Relaxed structures: Pmn21 Cu2CdGeS4(110) on Pnnm RuAs2(010)

1 cell of Cu2CdGeS4(110) on 4 of RuAs2(010), with [001] along [101]; the film is strained by +4.9% and −2.0% in the plane and −1.7% along its normal. The learned potential PET-MAD placed the film on the substrate, for up to three pairs of terminations. DFT then relaxed up to 6 Å on each side of the interface, with the rest of the substrate held and the rest of the film rigid, and the same atoms of each slab alone.

The interface (64 As, 10 Cd, 20 Cu, 10 Ge, 32 Ru and 40 S atoms), relaxed in r2SCAN+rVV10:
176
Lattice="2.9917 5.4274 0 -8.975 5.4274 0 0 0 61.44" pbc="T T F"
As -5.981 4.524 6.754
As -2.989 4.524 6.754
As 0.002 4.524 6.754
As -5.981 9.951 6.754
Ru -4.487 2.789 7.698
Ru -1.495 2.789 7.698
Ru 1.497 2.789 7.698
Ru -4.487 8.216 7.698
As 0.007 0.959 8.411
As -5.976 6.386 8.411
As -2.985 6.386 8.411
As 0.007 6.386 8.411
As -4.481 3.649 9.879
As -1.489 3.649 9.879
As 1.502 3.649 9.879
As -4.481 9.077 9.879
Ru 0.006 0.01 10.693
Ru -5.977 5.437 10.693
Ru -2.985 5.437 10.693
Ru 0.006 5.437 10.693
As -1.49 1.773 11.522
As -7.473 7.2 11.522
As -4.481 7.2 11.522
As -1.49 7.2 11.522
As -5.983 4.502 12.952
As -2.992 4.502 12.952
As 0 4.502 12.952
As -5.983 9.93 12.952
Ru -4.487 2.714 13.779
Ru -1.496 2.714 13.779
Ru 1.496 2.714 13.779
Ru -4.487 8.141 13.779
As 0 0.925 14.606
As -5.983 6.353 14.606
As -2.992 6.353 14.606
As 0 6.352 14.606
As -4.487 3.639 16.048
As -1.496 3.639 16.048
As 1.496 3.639 16.048
As -4.487 9.066 16.048
Ru 0 0 16.875
Ru -5.983 5.427 16.875
Ru -2.992 5.427 16.875
Ru 0 5.427 16.875
As -1.496 1.789 17.702
As -7.479 7.216 17.702
As -4.487 7.216 17.702
As -1.496 7.216 17.702
As -5.983 4.502 19.145
As -2.992 4.502 19.145
As 0 4.502 19.145
As -5.983 9.93 19.145
Ru -4.487 2.714 19.972
Ru -1.496 2.714 19.972
Ru 1.496 2.714 19.972
Ru -4.487 8.141 19.972
As 0 0.925 20.799
As -5.983 6.353 20.799
As -2.992 6.353 20.799
As 0 6.352 20.799
As -4.487 3.639 22.241
As -1.496 3.639 22.241
As 1.496 3.639 22.241
As -4.487 9.066 22.241
Ru 0 0 23.068
Ru -5.983 5.427 23.068
Ru -2.992 5.427 23.068
Ru 0 5.427 23.068
As -1.496 1.789 23.895
As -7.479 7.216 23.895
As -4.487 7.216 23.895
As -1.496 7.216 23.895
As -5.973 4.504 25.337
As -2.992 4.478 25.321
As -0.004 4.5 25.343
As -5.99 9.922 25.333
Ru -4.486 2.718 26.157
Ru -1.489 2.715 26.153
Ru 1.482 2.712 26.162
Ru -4.484 8.163 26.151
As -0.015 0.916 26.993
As -5.982 6.372 26.987
As -2.989 6.353 26.951
As -0.002 6.37 27.011
As -4.482 3.642 28.444
As -1.468 3.663 28.408
As 1.435 3.689 28.416
As -4.452 9.127 28.394
Ru -2.961 5.464 29.099
Ru 2.954 5.431 29.211
Ru -5.92 5.534 29.198
Ru -0.027 5.547 29.218
As -7.541 7.22 29.942
As -4.369 7.267 29.976
As -1.538 1.895 30.1
As -1.54 7.255 30.144
S -5.971 9.671 31.415
S -5.807 4.789 31.715
Cu -4.199 8.386 32.05
Cu -1.444 3.117 32.153
S -0.393 5.146 32.264
Cd -7.104 6.992 32.451
Ge 1.705 5.014 32.981
Ge -4.579 5.051 33.548
S -0.527 1.584 33.551
S -3.434 6.985 33.607
S -3.203 3.313 33.785
Cu -1.189 6.627 33.875
S 2.024 3.746 34.858
Cu -7.654 6.966 34.989
S -6.121 5.312 35.245
Cd -4.481 8.584 35.306
Cd -2.039 3.537 36.09
S -0.855 5.827 36.141
S -0.35 1.588 36.556
Cu 1.366 5.122 36.606
Cu -5.193 5.445 37.348
S -4.033 7.396 37.552
Ge -1.83 7.042 37.83
S -3.875 3.647 37.928
S 1.831 3.814 38.427
Ge 0.63 1.923 38.539
S -6.966 5.584 38.831
Cu -4.942 8.942 39.011
Cu -2.504 3.858 39.755
S -1.645 5.989 39.803
S -0.941 2.198 40.131
Cd 0.828 5.387 40.159
Cd -5.758 5.797 41.088
S -4.591 8.064 41.108
S -4.11 3.862 41.433
Cu -2.394 7.396 41.483
Cu 0.021 2.291 42.225
S 1.182 4.243 42.429
Ge -5.591 9.316 42.708
S -7.635 5.921 42.806
S -1.929 6.088 43.304
Ge -3.13 4.197 43.417
S -1.751 2.431 43.709
Cu 0.273 5.788 43.888
Cu -6.265 6.133 44.632
S -5.405 8.263 44.68
S -4.701 4.472 45.009
Cd -2.932 7.661 45.036
Cd -0.544 2.643 45.965
S 0.623 4.91 45.986
S -7.87 6.136 46.311
Cu -6.155 9.67 46.361
Cu -3.739 4.566 47.103
S -2.578 6.517 47.306
Ge -0.376 6.162 47.585
S -2.421 2.767 47.683
S -5.689 8.362 48.181
Ge -6.89 6.471 48.294
S -5.512 4.705 48.586
Cu -3.487 8.062 48.765
Cu -1.05 2.979 49.509
S -0.191 5.11 49.558
S 0.496 1.313 49.876
Cd 2.263 4.507 49.883
Cd -4.291 4.897 50.842
S -3.109 7.171 50.844
S -2.62 2.973 51.2
Cu -0.931 6.502 51.276
Cu -7.691 6.783 52.028
S -6.354 8.7 52.116
Ge -4.156 8.416 52.443
S -6.227 5.036 52.556
Cu 1.912 5.178 52.976
S -0.342 5.169 53.075
Ge -1.566 3.269 53.183
S -0.202 1.62 53.716
Cu -4.421 5.197 53.846
Cd -1.526 7.102 54.111
S -3.973 7.337 54.385
S -3.119 3.626 54.762

The strained slab of Pmn21 Cu2CdGeS4(110) alone (10 Cd, 20 Cu, 10 Ge and 40 S atoms), relaxed in r2SCAN+rVV10:
80
Lattice="2.9917 5.4274 0 -8.975 5.4274 0 0 0 38.4" pbc="T T F"
S -6.155 9.075 7.47
S -5.624 4.721 7.883
Cd -6.908 6.815 8.148
Cu -4.181 8.589 8.43
S -0.302 5.21 8.649
Ge 1.805 4.808 9.105
S -0.202 1.419 9.191
Cu -1.299 3.356 9.261
S -3.386 6.955 9.687
Ge -4.606 5.064 9.83
S -3.299 3.264 10.181
Cu -1.183 6.551 10.252
Cu -7.758 7.036 11.004
S -6.885 9.165 11.079
S -6.186 5.377 11.428
Cd -4.414 8.553 11.45
Cd -2.002 3.536 12.391
S -0.844 5.8 12.388
S -0.365 1.593 12.714
Cu 1.35 5.127 12.764
Cu -5.209 5.45 13.506
S -4.048 7.401 13.71
Ge -1.846 7.047 13.988
S -3.89 3.651 14.086
S 1.816 3.819 14.585
Ge 0.615 1.928 14.697
S -6.981 5.589 14.989
Cu -4.957 8.946 15.168
Cu -2.52 3.863 15.913
S -1.661 5.994 15.961
S -0.956 2.203 16.289
Cd 0.813 5.392 16.317
Cd -5.774 5.801 17.246
S -4.607 8.068 17.266
S -4.126 3.867 17.591
Cu -2.41 7.401 17.642
Cu 0.006 2.296 18.383
S 1.167 4.247 18.587
Ge -5.606 9.321 18.866
S -7.651 5.925 18.964
S -1.944 6.093 19.462
Ge -3.146 4.202 19.575
S -1.767 2.436 19.867
Cu 0.257 5.793 20.046
Cu -6.28 6.137 20.79
S -5.421 8.268 20.838
S -4.717 4.477 21.167
Cd -2.948 7.666 21.194
Cd -0.559 2.648 22.123
S 0.608 4.915 22.143
S -7.886 6.141 22.469
Cu -6.17 9.675 22.519
Cu -3.755 4.57 23.261
S -2.594 6.522 23.465
Ge -0.391 6.167 23.743
S -2.436 2.772 23.841
S -5.705 8.367 24.339
Ge -6.906 6.476 24.452
S -5.527 4.71 24.744
Cu -3.503 8.067 24.923
Cu -1.066 2.984 25.667
S -0.206 5.114 25.716
S 0.48 1.318 26.034
Cd 2.248 4.512 26.041
Cd -4.306 4.901 27
S -3.124 7.175 27.002
S -2.636 2.978 27.358
Cu -0.946 6.507 27.434
Cu -7.707 6.788 28.186
S -6.369 8.705 28.274
Ge -4.172 8.421 28.601
S -6.243 5.041 28.714
Cu 1.897 5.182 29.134
S -0.358 5.174 29.233
Ge -1.582 3.274 29.341
S -0.217 1.624 29.874
Cu -4.436 5.201 30.004
Cd -1.542 7.107 30.269
S -3.988 7.342 30.543
S -3.134 3.63 30.92
